Relaxed point defects in Te4Ga3In (P3m1)

Each is one defect in a periodic cell, named by the atoms that it adds and removes. Nearby atoms may have rearranged, and its site needn't be the most stable one. Unless it was free, the lattice is the bulk crystal's, which may come from another functional.

One In vacancy (Ga21In6Te28, charge +1), relaxed in r2SCAN+rVV10:
55
Lattice="8.2436 7.1392 0 -2.0609 10.7088 0 0 0 17.2414" pbc="T T T"
Te 0.044 4.738 0.042
Te 2.102 8.33 0.042
Te 6.242 8.317 0.047
Te 4.155 11.905 0.048
Te 6.253 15.481 0.05
Te 4.167 4.728 0.054
Te 0.048 11.888 0.107
Ga 0.034 2.372 1.308
Ga 2.09 5.944 1.262
Ga 6.217 5.944 1.269
Ga 0.045 9.517 1.321
Ga 4.166 9.514 1.262
Ga 2.091 13.076 1.326
Ga 6.221 13.088 1.263
Ga 2.105 5.939 3.688
Ga 6.223 5.952 3.694
Ga 4.159 9.517 3.69
Ga 6.219 13.078 3.695
Ga -0.027 2.419 3.755
Ga 0.04 9.438 3.767
Ga 2.171 13.1 3.773
Te 0.055 4.79 4.965
Te 4.175 4.777 4.954
Te 2.147 8.302 4.96
Te 6.206 8.312 4.969
Te 0.04 11.888 4.99
Te 4.215 11.864 4.985
Te 6.199 15.44 4.964
Ga -0.018 11.9 7.951
Te 2.236 13.17 8.239
Te -0.205 2.487 8.299
Te 0.008 9.309 8.25
Te 6.114 5.945 8.391
Te 1.982 5.973 8.458
Te 4.113 9.506 8.485
Te 6.159 13.084 8.537
Ga 4.045 4.74 9.613
Ga 6.143 15.531 9.633
Ga 6.186 8.258 9.719
Ga 0.012 4.744 9.799
Ga 2.079 8.347 9.755
Ga 4.107 11.869 9.753
In 3.872 4.607 12.211
In 6.217 15.736 12.231
In 6.25 8.274 12.332
In -0.094 4.581 12.417
In 2.062 8.453 12.376
In 4.025 11.99 12.366
Te 0.12 10.106 13.626
Te 1.571 12.685 13.609
Te 6.001 5.771 13.733
Te 6.177 13.296 13.718
Te 1.965 5.966 13.799
Te 4.216 9.568 13.776
Te -0.009 2.239 13.89

One In vacancy (Ga21In6Te28, charge -1), relaxed in r2SCAN+rVV10:
55
Lattice="8.2436 7.1392 0 -2.0609 10.7088 0 0 0 17.2414" pbc="T T T"
Te 4.145 4.731 0.016
Te 4.132 11.892 0.015
Ga 0.012 2.372 1.196
Ga 2.061 5.941 1.223
Ga 6.201 5.946 1.232
Ga 0.019 9.513 1.198
Ga 4.144 9.492 1.222
Ga 6.197 13.083 1.23
Ga 2.068 13.074 1.273
Ga 0.029 2.378 3.633
Ga 0.031 9.522 3.636
Ga 2.072 5.956 3.655
Ga 6.216 5.956 3.663
Ga 4.151 9.512 3.655
Ga 2.081 13.082 3.7
Ga 6.22 13.083 3.665
Te 0.045 4.739 4.911
Te 4.157 4.775 4.903
Te 2.096 8.333 4.906
Te 6.234 8.338 4.905
Te 0.022 11.885 4.916
Te 4.175 11.885 4.914
Te 6.237 15.469 4.899
Te 2.194 13.201 8.286
Te 2.028 6.056 8.445
Te 6.323 6.073 8.382
Te 4.219 9.506 8.444
Te 6.343 13.209 8.388
Te 0.122 9.726 8.736
Te 0.159 2.429 8.776
Ga 4.22 4.903 9.517
Ga 4.282 11.974 9.528
Ga 6.236 8.328 9.837
Ga 2.188 8.363 9.836
Ga 6.232 15.539 9.777
Ga 0.043 4.897 9.87
Ga 0.356 12.144 9.888
In 3.94 4.65 12.084
In 3.968 11.87 12.097
In 6.093 8.236 12.447
Te 1.203 12.584 12.401
In 6.178 15.523 12.39
In -0.194 4.654 12.482
In 1.928 8.305 12.451
Te -0.007 2.211 13.732
Te 5.94 5.726 13.758
Te 2.013 5.819 13.794
Te 4.022 9.602 13.776
Te 5.887 13.082 13.766
Te -0.093 9.494 13.907
Te 0.018 4.754 17.21
Te 2.096 8.311 17.211
Te 6.211 8.307 17.202
Te 0.046 11.902 17.215
Te 6.2 15.456 17.222

One In vacancy (Ga21In6Te28, charge -3), loosely relaxed in r2SCAN+rVV10:
55
Lattice="8.2436 7.1392 0 -2.0609 10.7088 0 0 0 17.2414" pbc="T T T"
Ga 0.059 2.353 1.207
Ga 2.121 5.922 1.196
Ga 6.242 5.924 1.197
Ga 0.059 9.507 1.211
Ga 4.188 9.5 1.198
Ga 2.105 13.068 1.203
Ga 6.241 13.073 1.195
Ga 2.122 5.926 3.639
Ga 6.244 5.925 3.642
Ga 4.19 9.504 3.638
Ga 2.11 13.064 3.646
Ga 6.234 13.072 3.639
Ga 0.059 2.35 3.65
Ga 0.059 9.51 3.653
Te 0.067 4.733 4.892
Te 4.194 4.731 4.904
Te 2.139 8.31 4.893
Te 6.255 8.306 4.906
Te 0.071 11.879 4.922
Te 4.188 11.877 4.901
Te 6.263 15.447 4.907
Te 2.005 5.931 8.427
Te 6.117 6 8.417
Te 4.006 9.551 8.432
Te 6.132 13.108 8.374
Te -0.058 2.382 8.456
Te -0.092 9.602 8.527
Te 1.964 13.086 8.49
Ga -0.077 4.723 9.613
Ga 4.105 4.719 9.628
Ga 1.926 8.34 9.617
Ga 6.143 8.401 9.617
Ga 4.047 11.977 9.612
Ga 6.155 15.479 9.613
Ga -0.053 11.95 11.503
In -0.074 4.743 12.238
In 4.056 4.744 12.244
In 1.977 8.355 12.228
In 6.157 8.354 12.232
In 4.058 11.966 12.233
In 6.136 15.477 12.232
Te -0.08 9.719 13.52
Te 0.06 2.32 13.592
Te 1.863 13.015 13.571
Te 1.981 5.975 13.74
Te 6.105 5.957 13.742
Te 4.066 9.551 13.707
Te 6.127 13.109 13.772
Te 0.069 4.725 17.184
Te 4.194 4.727 17.174
Te 2.13 8.311 17.194
Te 6.264 8.306 17.183
Te 0.065 11.873 17.183
Te 4.182 11.882 17.193
Te 6.269 15.455 17.179

One In vacancy (Ga21In6Te28, charge -2, atomic moments summing to 0.6 μB), loosely relaxed in r2SCAN+rVV10:
55
Lattice="8.2436 7.1392 0 -2.0609 10.7088 0 0 0 17.2414" pbc="T T T"
Ga 0.065 2.348 1.216
Ga 2.118 5.924 1.203
Ga 6.242 5.93 1.203
Ga 0.059 9.518 1.212
Ga 4.183 9.501 1.202
Ga 2.099 13.062 1.209
Ga 6.241 13.073 1.201
Ga 2.119 5.929 3.642
Ga 6.241 5.931 3.645
Ga 0.056 9.521 3.65
Ga 4.184 9.504 3.642
Ga 2.101 13.058 3.646
Ga 6.235 13.07 3.641
Ga 0.066 2.348 3.656
Te 0.068 4.733 4.891
Te 4.192 4.728 4.894
Te 2.129 8.313 4.889
Te 6.255 8.31 4.903
Te 0.07 11.878 4.941
Te 4.183 11.881 4.895
Te 6.261 15.45 4.895
Te 6.118 13.119 8.304
Te 1.995 5.949 8.375
Te 6.117 5.984 8.373
Te 4.012 9.566 8.381
Te 0 2.357 8.644
Te 1.873 13.034 8.749
Te -0.093 9.7 8.766
Ga -0.097 4.793 9.601
Ga 4.091 4.79 9.63
Ga 1.984 8.321 9.619
Ga 6.091 8.375 9.603
Ga 4.105 11.958 9.615
Ga 6.117 15.443 9.616
Ga -0.019 11.882 11.424
In -0.086 4.84 12.219
In 4.051 4.83 12.238
In 2.065 8.317 12.228
In 6.075 8.308 12.21
In 4.154 11.919 12.222
In 6.075 15.42 12.233
Te 0.107 2.29 13.332
Te -0.071 9.732 13.348
Te 1.843 12.98 13.352
Te 1.972 5.974 13.788
Te 6.111 5.952 13.784
Te 4.085 9.557 13.771
Te 6.129 13.101 13.843
Te 0.07 4.721 17.2
Te 4.193 4.727 17.195
Te 2.125 8.31 17.204
Te 6.263 8.311 17.195
Te 0.065 11.877 17.17
Te 4.181 11.884 17.204
Te 6.266 15.459 17.196

One Ga vacancy (Ga20In7Te28, charge +1), relaxed in r2SCAN+rVV10:
55
Lattice="8.2436 7.1392 0 -2.0609 10.7088 0 0 0 17.2414" pbc="T T T"
Te 6.83 8.743 0.855
Ga 2.118 5.976 1.02
Ga 0.202 9.639 0.966
Ga 2.155 13.151 0.995
Ga 6.319 13.166 0.998
Ga 6.351 6.068 1.293
Ga 4.284 9.603 1.289
Ga -0.381 2.177 3.328
Ga -0.026 9.46 3.416
Ga 1.997 13.097 3.436
Ga 6.09 13.097 3.443
Ga 2.009 5.909 3.457
Ga 6.099 5.909 3.717
Ga 4.019 9.497 3.713
Te -0.105 4.583 4.507
Te -0.188 11.908 4.481
Te 4.014 4.685 4.796
Te 1.942 8.255 4.797
Te 4.048 11.951 4.78
Te 6.215 15.422 4.755
Te 6.064 8.269 4.989
Te -0.024 2.349 8.524
Te 2.011 5.907 8.528
Te 6.141 5.901 8.531
Te -0.039 9.493 8.534
Te 4.076 9.492 8.545
Te 2.013 13.05 8.533
Te 6.153 13.051 8.531
Ga -0.025 4.715 9.794
Ga 4.085 4.719 9.781
Ga 2.028 8.281 9.778
Ga 6.168 8.289 9.752
Ga -0.025 11.86 9.799
Ga 4.097 11.874 9.784
Ga 6.164 15.427 9.778
In -0.02 4.718 12.408
In 4.098 4.736 12.395
In 2.04 8.298 12.395
In 6.176 8.306 12.357
In -0.028 11.883 12.409
In 4.092 11.891 12.396
In 6.163 15.455 12.391
Te -0.05 2.336 13.901
Te 2.029 5.924 13.9
Te 6.154 5.944 13.87
Te -0.025 9.496 13.885
Te 4.109 9.495 13.858
Te 2.027 13.073 13.896
Te 6.152 13.07 13.879
Te 0.108 4.874 17.053
Te 4.328 4.922 17.174
Te 2.34 8.385 17.152
Te 4.255 11.899 17.159
Te 0.088 12.02 17.165
Te 6.264 15.618 17.154

One Ga vacancy (Ga20In7Te28, charge -1), loosely relaxed in r2SCAN+rVV10:
55
Lattice="8.2436 7.1392 0 -2.0609 10.7088 0 0 0 17.2414" pbc="T T T"
Te 0.028 4.741 0.023
Te 4.15 4.749 0.02
Te 2.082 8.335 0.021
Te 6.225 8.332 0.018
Te 4.138 11.903 0.025
Te 6.223 15.475 0.023
Ga 0.033 2.366 1.266
Ga 2.074 5.95 1.259
Ga 6.201 5.951 1.26
Ga 0.018 9.543 1.264
Ga 4.14 9.521 1.26
Ga 2.054 13.079 1.262
Ga 6.198 13.09 1.26
Ga 0.031 2.366 3.698
Ga 6.2 5.949 3.694
Ga 2.073 5.95 3.692
Ga 0.017 9.541 3.696
Ga 4.14 9.523 3.693
Ga 2.062 13.078 3.694
Ga 6.195 13.088 3.693
Te 0.027 4.748 4.933
Te 4.15 4.749 4.932
Te 2.086 8.333 4.933
Te 6.217 8.329 4.939
Te 4.142 11.901 4.938
Te 6.22 15.47 4.934
Te 0.033 11.896 4.979
Te 6.148 13.094 8.331
Te 2.042 5.945 8.401
Te 6.152 5.95 8.413
Te 4.086 9.545 8.391
Te 0.08 2.327 8.809
Te -0.038 9.657 8.844
Te 1.927 13.005 8.86
Ga -0.051 4.84 9.673
Ga 4.119 4.821 9.722
Ga 2.101 8.286 9.697
Ga 6.1 8.323 9.681
Ga 4.2 11.891 9.7
Ga 6.121 15.394 9.695
In 0.001 11.89 11.083
In 4.104 4.833 12.332
In -0.044 4.874 12.289
In 2.144 8.285 12.311
In 6.085 8.276 12.287
In 4.234 11.884 12.303
In 6.103 15.378 12.314
Te 0.179 2.27 13.26
Te -0.021 9.769 13.273
Te 1.857 12.927 13.295
Te 6.165 5.936 13.873
Te 2.019 5.958 13.878
Te 4.137 9.543 13.869
Te 6.175 13.083 13.937
Te 0.026 11.896 17.213

One Ga vacancy (Ga20In7Te28, charge -3), loosely relaxed in r2SCAN+rVV10:
55
Lattice="8.2436 7.1392 0 -2.0609 10.7088 0 0 0 17.2414" pbc="T T T"
Te 2.112 8.315 -0.001
Te 0.039 11.885 -0.001
Te 4.154 11.892 0.002
Ga 2.093 5.926 1.248
Ga 6.216 5.938 1.247
Ga 4.162 9.509 1.249
Ga 6.214 13.082 1.246
Ga 0.031 2.365 1.258
Ga 0.042 9.512 1.258
Ga 2.079 13.082 1.256
Ga 0.03 2.362 3.698
Ga 2.091 5.926 3.693
Ga 6.217 5.936 3.694
Ga 0.042 9.507 3.699
Ga 4.162 9.509 3.69
Ga 2.085 13.076 3.698
Ga 6.21 13.08 3.691
Te 0.034 4.736 4.95
Te 2.12 8.312 4.948
Te 4.162 11.884 4.95
Te 4.168 4.739 4.958
Te 6.232 8.318 4.956
Te 0.043 11.883 4.956
Te 6.242 15.457 4.956
Te 6.168 13.105 8.45
Te -0.061 2.401 8.45
Te 2.045 5.928 8.489
Te 6.158 5.995 8.473
Te 4.036 9.535 8.498
Te -0.055 9.559 8.525
Te 2.01 13.082 8.535
Ga -0.035 4.713 9.681
Ga 4.144 4.719 9.687
Ga 1.957 8.333 9.685
Ga 6.185 8.395 9.678
Ga 4.09 11.961 9.679
Ga 6.194 15.48 9.682
In -0.057 11.945 11.232
In -0.036 4.712 12.307
In 4.101 4.732 12.298
In 1.985 8.354 12.295
In 6.207 8.364 12.298
In 4.087 11.962 12.299
In 6.19 15.481 12.302
Te -0.045 9.684 13.634
Te 1.899 13.016 13.627
Te 0.052 2.335 13.724
Te 4.089 9.538 13.749
Te 2.02 5.962 13.78
Te 6.143 5.955 13.784
Te 6.165 13.104 13.813
Te 0.039 4.733 17.233
Te 4.17 4.737 17.222
Te 6.239 8.321 17.23
Te 6.247 15.466 17.23

One Ga vacancy (Ga20In7Te28, charge -2, atomic moments summing to 0.6 μB), loosely relaxed in r2SCAN+rVV10:
55
Lattice="8.2436 7.1392 0 -2.0609 10.7088 0 0 0 17.2414" pbc="T T T"
Te 0.021 4.741 0.012
Te 4.155 4.748 0.005
Te 2.094 8.33 0.012
Te 6.229 8.333 0.007
Te 4.14 11.902 0.019
Te 6.237 15.477 0.014
Ga 0.03 2.368 1.264
Ga 2.075 5.941 1.258
Ga 6.206 5.949 1.258
Ga 0.034 9.536 1.265
Ga 4.148 9.518 1.26
Ga 2.06 13.086 1.263
Ga 6.197 13.093 1.261
Ga 0.03 2.365 3.703
Ga 2.077 5.94 3.702
Ga 6.203 5.948 3.702
Ga 0.036 9.533 3.703
Ga 4.151 9.517 3.7
Ga 2.062 13.081 3.703
Ga 6.195 13.09 3.702
Te 0.022 4.742 4.948
Te 4.141 11.897 4.949
Te 6.233 15.475 4.947
Te 4.155 4.747 4.956
Te 2.102 8.327 4.951
Te 6.227 8.329 4.959
Te 0.032 11.894 4.985
Te 2.049 5.929 8.432
Te 6.165 5.971 8.428
Te 4.058 9.541 8.427
Te 6.165 13.092 8.354
Te 0.028 2.353 8.695
Te -0.049 9.603 8.728
Te 1.978 13.04 8.722
Ga -0.047 4.804 9.676
Ga 4.144 4.783 9.699
Ga 2.046 8.291 9.692
Ga 6.117 8.35 9.68
Ga 4.171 11.922 9.683
Ga 6.141 15.408 9.685
In -0.008 11.903 11.109
In -0.045 4.828 12.294
In 4.109 4.805 12.308
In 2.091 8.296 12.3
In 6.116 8.31 12.288
In 4.194 11.909 12.293
In 6.117 15.393 12.301
Te 0.129 2.298 13.414
Te -0.04 9.714 13.38
Te 1.894 12.971 13.408
Te 6.158 5.946 13.838
Te 2.025 5.952 13.846
Te 4.112 9.542 13.828
Te 6.172 13.085 13.905
Te 0.03 11.895 17.224

One Te vacancy (Ga21In7Te27, charge +2), relaxed in r2SCAN+rVV10:
55
Lattice="8.2436 7.1392 0 -2.0609 10.7088 0 0 0 17.2414" pbc="T T T"
Ga 2.095 5.903 1.234
Ga 4.091 9.522 1.238
Ga 6.222 13.087 1.187
Ga 6.223 5.965 1.251
Ga -0.418 2.605 1.36
Ga 0.021 9.042 1.371
Ga 2.492 13.326 1.37
Ga 2.081 5.943 3.68
Ga 6.195 5.95 3.696
Ga 4.129 9.519 3.684
Ga 6.201 13.085 3.651
Ga -0.019 2.394 3.762
Ga 0.014 9.478 3.772
Ga 2.101 13.095 3.767
Te 0.025 4.781 4.933
Te 4.146 4.764 4.949
Te 2.111 8.307 4.947
Te 0.022 11.891 4.871
Te 4.177 11.887 4.934
Te 6.187 15.437 4.942
Te 6.188 8.319 4.95
Te -0.03 2.389 8.409
Te 2.03 5.952 8.412
Te 6.155 5.957 8.415
Te -0.031 9.523 8.408
Te 4.093 9.52 8.415
Te 2.034 13.094 8.413
Te 6.156 13.092 8.41
Ga -0.018 11.9 9.644
Ga -0.016 4.765 9.658
Ga 4.107 4.765 9.657
Ga 2.044 8.326 9.655
Ga 6.169 8.333 9.659
Ga 4.111 11.898 9.654
Ga 6.166 15.467 9.654
In -0.025 11.9 12.249
In -0.02 4.759 12.269
In 4.1 4.751 12.269
In 2.033 8.335 12.267
In 6.168 8.34 12.271
In 4.091 11.905 12.265
In 6.166 15.475 12.265
Te -0.015 2.379 13.764
Te 2.034 5.952 13.762
Te 6.154 5.954 13.755
Te -0.03 9.535 13.76
Te 4.088 9.525 13.755
Te 2.015 13.08 13.764
Te 6.152 13.091 13.752
Te 0.064 4.739 17.134
Te 6.213 15.497 17.149
Te 4.174 4.766 17.161
Te 2.074 8.318 17.154
Te 6.174 8.304 17.158
Te 4.146 11.891 17.155

One Te vacancy (Ga21In7Te27, charge -2), relaxed in r2SCAN+rVV10:
55
Lattice="8.2436 7.1392 0 -2.0609 10.7088 0 0 0 17.2414" pbc="T T T"
Te 0.015 4.735 0.012
Te 0.012 11.889 0.007
Ga 2.081 5.933 1.245
Ga 6.193 5.941 1.242
Ga 0.02 9.497 1.237
Ga 4.138 9.507 1.228
Ga 2.071 13.087 1.243
Ga 6.172 13.078 1.238
Ga 0.005 2.366 1.273
Ga 0.007 2.366 3.704
Ga 2.089 5.931 3.685
Ga 6.198 5.941 3.683
Ga 0.023 9.503 3.673
Ga 4.144 9.516 3.667
Ga 2.089 13.08 3.685
Ga 6.19 13.073 3.677
Te 4.162 4.744 4.944
Te 0.028 4.756 4.928
Te 2.101 8.321 4.922
Te 6.201 8.316 4.94
Te 0.036 11.882 4.922
Te 4.159 11.878 4.941
Te 6.217 15.452 4.921
Te 0.038 2.463 8.276
Te 2.104 5.978 8.354
Te 0.006 9.524 8.387
Te 6.141 13.133 8.421
Te 2.138 13.152 8.374
Te 6.223 6.042 8.465
Te 4.145 9.55 8.527
Ga 4.16 4.813 9.639
Ga 2.055 8.321 9.645
Ga 0.018 4.808 9.692
Ga 6.348 8.432 9.745
Ga 0.033 11.978 9.673
Ga 4.124 11.954 9.732
Ga 6.221 15.5 9.684
In -0.389 4.328 12.299
In 4.12 4.837 12.259
In 2.014 8.192 12.253
In 6.864 8.731 12.313
In -0.55 11.882 12.298
In 6.196 15.46 12.313
In 3.932 11.843 12.357
Te 1.804 5.729 13.622
Te 4.212 9.356 13.617
Te 1.767 13.108 13.639
Te 6.214 6.137 13.668
Te 0.049 9.472 13.793
Te 6.009 13.095 13.801
Te 4.151 4.749 17.216
Te 2.095 8.302 17.221
Te 6.225 8.319 17.23
Te 4.13 11.884 17.218
Te 6.206 15.458 17.234

One Te vacancy (Ga21In7Te27, charge -1, atomic moments summing to 0.6 μB), relaxed in r2SCAN+rVV10:
55
Lattice="8.2436 7.1392 0 -2.0609 10.7088 0 0 0 17.2414" pbc="T T T"
Te 0.027 4.73 -0.002
Ga 2.083 5.938 1.224
Ga 6.203 5.943 1.228
Ga 0.023 9.502 1.222
Ga 4.141 9.51 1.224
Ga 2.073 13.084 1.224
Ga 6.186 13.072 1.223
Ga 0.018 2.368 1.267
Ga 0.021 2.368 3.698
Ga 2.087 5.942 3.661
Ga 6.206 5.944 3.664
Ga 0.027 9.505 3.657
Ga 4.145 9.518 3.662
Ga 2.087 13.076 3.661
Ga 6.198 13.076 3.66
Te 4.16 4.746 4.907
Te 0.035 4.761 4.909
Te 2.102 8.321 4.91
Te 6.207 8.316 4.921
Te 0.046 11.878 4.912
Te 4.158 11.887 4.921
Te 6.221 15.454 4.904
Te 0.007 2.418 8.264
Te 2.052 5.959 8.406
Te -0.011 9.533 8.429
Te 6.132 13.097 8.45
Te 6.201 6.005 8.464
Te 4.123 9.53 8.507
Te 2.07 13.132 8.455
Ga -0.011 4.731 9.67
Ga 4.136 4.816 9.678
Ga 2.046 8.318 9.667
Ga 6.301 8.4 9.725
Ga 4.098 11.919 9.741
Ga -0.041 11.962 9.689
Ga 6.199 15.474 9.689
In -0.267 4.324 12.285
In 4.128 4.888 12.29
In 2.016 8.231 12.273
In 6.765 8.707 12.313
In -0.494 12.024 12.326
In 6.219 15.424 12.307
In 3.947 11.854 12.36
Te 1.819 5.765 13.676
Te 6.266 6.136 13.678
Te 4.22 9.373 13.659
Te 1.824 13.155 13.686
Te 0.023 9.563 13.758
Te 6.083 13.03 13.786
Te 4.157 4.753 17.214
Te 2.098 8.311 17.213
Te 6.232 8.326 17.234
Te 0.015 11.892 17.234
Te 4.137 11.882 17.214
Te 6.212 15.454 17.226

One interstitial In atom (Ga21In8Te28, charge +1), relaxed in r2SCAN+rVV10:
57
Lattice="8.2436 7.1392 0 -2.0609 10.7088 0 0 0 17.2414" pbc="T T T"
Te 6.204 8.321 0.045
Te 6.217 15.483 0.048
Te 0.044 4.766 0.06
Te 4.172 4.751 0.058
Te 2.091 8.262 0.168
Te -0.022 11.934 0.173
Te 4.215 11.92 0.191
Ga 6.209 5.948 1.315
Ga -0.01 9.506 1.343
Ga 4.17 9.488 1.345
Ga -0.084 2.428 1.353
Ga 2.099 5.85 1.363
Ga 2.087 13.126 1.357
Ga 6.307 13.155 1.358
Ga -0.013 2.412 3.778
Ga 2.083 5.942 3.788
Ga 6.208 5.959 3.751
Ga 0.009 9.523 3.768
Ga 4.154 9.52 3.768
Ga 2.086 13.105 3.779
Ga 6.223 13.123 3.783
Te 0.031 4.773 5.022
Te 4.168 4.766 5.006
Te 2.094 8.337 4.984
Te 6.209 8.325 5.008
Te 0.018 11.912 4.969
Te 4.17 11.905 4.981
Te 6.212 15.489 5.014
Te -0.015 2.453 8.344
Te 1.997 6.008 8.35
Te 6.153 6.002 8.309
Te -0.047 9.583 8.389
Te 4.091 9.569 8.406
Te 2.028 13.145 8.387
Te 6.151 13.122 8.353
Ga -0.029 4.807 9.631
Ga 4.096 4.844 9.552
Ga 2.028 8.368 9.602
Ga 6.203 8.36 9.559
Ga -0.036 11.967 9.611
Ga 4.111 11.961 9.615
Ga 6.135 15.498 9.564
In 4.07 4.977 12.148
In -0.041 4.82 12.247
In 6.331 8.321 12.153
In 2.017 8.36 12.194
In -0.06 12.006 12.209
In 4.135 11.991 12.21
In 6.024 15.447 12.16
Te 4.184 9.529 13.583
Te -0.124 9.557 13.609
Te 2.031 13.256 13.619
Te 2.007 6.027 13.749
Te 6.138 6.009 13.737
Te -0.025 2.449 13.781
Te 6.15 13.152 13.77
In 2.08 10.743 15.442

One interstitial In atom (Ga21In8Te28, charge +3), relaxed in r2SCAN+rVV10:
57
Lattice="8.2436 7.1392 0 -2.0609 10.7088 0 0 0 17.2414" pbc="T T T"
Te 0.054 4.735 0.04
Te 4.158 4.802 0.049
Te 2.036 8.318 0.031
Te 4.151 11.901 0.023
Te 6.229 8.317 0.242
Te -0.006 11.88 0.214
Te 6.196 15.513 0.233
Ga 2.068 5.954 1.318
Ga 4.024 9.552 1.297
Ga 6.214 12.994 1.293
Ga 2.149 13.156 1.291
Ga 0.02 2.457 1.429
Ga 6.13 5.928 1.446
Ga 0.071 9.492 1.432
Ga 2.043 13.08 3.748
Ga 0.027 2.402 3.849
Ga 2.069 5.96 3.754
Ga 4.135 9.497 3.753
Ga 6.208 13.123 3.752
Ga 6.181 5.945 3.868
Ga 0.037 9.512 3.854
Te 4.149 11.903 4.917
Te 4.113 4.73 4.998
Te 0.019 4.795 5.004
Te 2.117 8.313 5.023
Te 6.201 8.349 5.009
Te 0.039 11.903 5.029
Te 6.214 15.456 5.025
Te -0.038 2.404 8.336
Te 6.131 5.956 8.324
Te 4.07 9.557 8.306
Te 2.07 13.112 8.323
Te 6.135 13.059 8.32
Te 2.026 5.951 8.364
Te -0.024 9.507 8.351
Ga 6.132 8.347 9.512
Ga 0.006 11.919 9.493
Ga 6.143 15.442 9.506
Ga -0.037 4.764 9.57
Ga 4.112 4.763 9.573
Ga 2.064 8.343 9.564
Ga 4.103 11.895 9.616
In 6.095 8.378 12.106
In 0.062 11.939 12.08
In 6.12 15.38 12.092
In 3.993 4.665 12.198
In -0.044 4.925 12.192
In 2.219 8.267 12.185
In 4.098 11.885 12.238
Te -0.009 2.373 13.544
Te -0.028 9.506 13.492
Te 6.157 5.967 13.575
Te 2.037 5.95 13.759
Te 4.135 9.521 13.782
Te 2.02 13.057 13.758
Te 6.125 13.116 13.758
In -2.036 10.698 15.415

One interstitial In atom (Ga21In8Te28, charge -1), relaxed in r2SCAN+rVV10:
57
Lattice="8.2436 7.1392 0 -2.0609 10.7088 0 0 0 17.2414" pbc="T T T"
Te 0.017 4.73 -0.001
Te 4.134 4.746 0.012
Te 2.063 8.297 0.006
Te 0.007 11.862 0.003
Te 4.133 11.87 0.002
Te 6.193 15.448 0
Ga -0.004 2.353 1.243
Ga 4.125 9.486 1.238
Ga 2.056 13.068 1.239
Ga 6.186 13.067 1.238
Ga 2.056 5.927 1.254
Ga 6.188 5.927 1.259
Ga -0.005 9.491 1.254
Ga -0.002 2.353 3.676
Ga 2.054 5.936 3.686
Ga 6.194 5.934 3.692
Ga 0.001 9.505 3.687
Ga 4.142 9.509 3.673
Ga 2.068 13.066 3.674
Ga 6.18 13.066 3.674
Te 0.003 4.728 4.917
Te 4.135 4.739 4.911
Te 2.091 8.325 4.909
Te 6.2 8.31 4.936
Te 0.016 11.884 4.919
Te 4.138 11.881 4.93
Te 6.204 15.436 4.932
Te 1.803 6.18 8.198
Te 6.118 5.861 8.319
Te 1.774 13.269 8.313
Te -0.003 9.687 8.372
Te -0.145 2.417 8.477
Te 4.07 9.615 8.473
Te 6.13 13.134 8.464
Ga 3.808 4.989 9.501
Ga 6.047 8.189 9.571
Ga 2.013 8.44 9.634
Ga 6.234 15.573 9.622
Ga 0.008 4.845 9.669
Ga -0.079 12.01 9.68
In 3.831 13.618 10.359
Ga 5.519 10.972 10.496
In 4.068 4.761 12.165
In 6.039 8.356 12.205
In 5.995 15.426 12.239
In -0.171 4.746 12.279
In 1.937 8.302 12.251
In -0.083 11.921 12.29
In 3.88 11.8 12.579
Te -0.149 2.353 13.744
Te 1.949 5.919 13.725
Te -0.132 9.509 13.721
Te 6.057 5.971 13.753
Te 3.976 9.366 13.904
Te 6.082 13.113 13.86
Te 1.837 13.194 13.909
Te 6.198 8.293 17.237

One interstitial In atom (Ga21In8Te28, charge -3), relaxed in r2SCAN+rVV10:
57
Lattice="8.2436 7.1392 0 -2.0609 10.7088 0 0 0 17.2414" pbc="T T T"
Te 2.165 8.152 0.005
Te 4.283 4.609 0.054
Te -0.019 4.66 0.087
Te 6.253 8.241 0.068
Te 0.039 11.59 0.423
Ga 2.143 5.807 1.233
Ga 6.028 12.96 1.233
Ga 0.048 2.274 1.34
Ga 6.334 5.848 1.294
Ga 4.121 9.358 1.296
Ga 2.099 12.96 1.317
Ga 0.037 7.781 1.882
Ga 0.054 9.669 3.488
Ga 6.242 5.906 3.72
Ga 1.986 6.025 3.658
Ga 4.159 9.494 3.73
Ga 2.13 13.117 3.73
Ga 6.264 13.161 3.654
Ga 0.045 2.401 3.761
Te 4.143 4.789 4.911
Te 6.256 8.283 4.939
Te 4.189 11.909 4.926
Te 0.013 4.781 4.964
Te 2.131 8.334 4.98
Te 0.078 11.951 4.979
Te 6.225 15.469 4.965
Te 4.462 9.737 7.981
Te -0.177 9.67 8.199
Te 6.147 5.966 8.435
Te 2.079 6.153 8.363
Te 6.272 13.277 8.444
Te 0.029 2.517 8.46
Te 2.058 13.161 8.474
Ga 6.15 8.41 9.504
Ga 2.184 8.881 9.499
Ga 4.24 11.908 9.467
Ga 4.027 4.911 9.644
Ga -0.008 11.903 9.594
Ga 0.116 4.964 9.663
Ga 6.268 15.611 9.706
In 1.389 8.064 11.983
In 4.187 11.686 12.048
In 5.886 8.296 12.084
In -0.07 11.704 12.2
In 0.054 4.871 12.266
In 3.962 4.857 12.253
In 6.235 15.517 12.326
Te -0.192 2.328 13.506
Te 3.745 9.355 13.493
Te 2.103 13.027 13.468
Te 6.1 5.979 13.677
Te 6.081 13.021 13.676
Te 2.01 5.93 13.985
Te -0.137 9.601 14.042
In 2.024 3.116 15.525
Te 4.049 11.688 17.217
Te 6.196 15.297 17.237
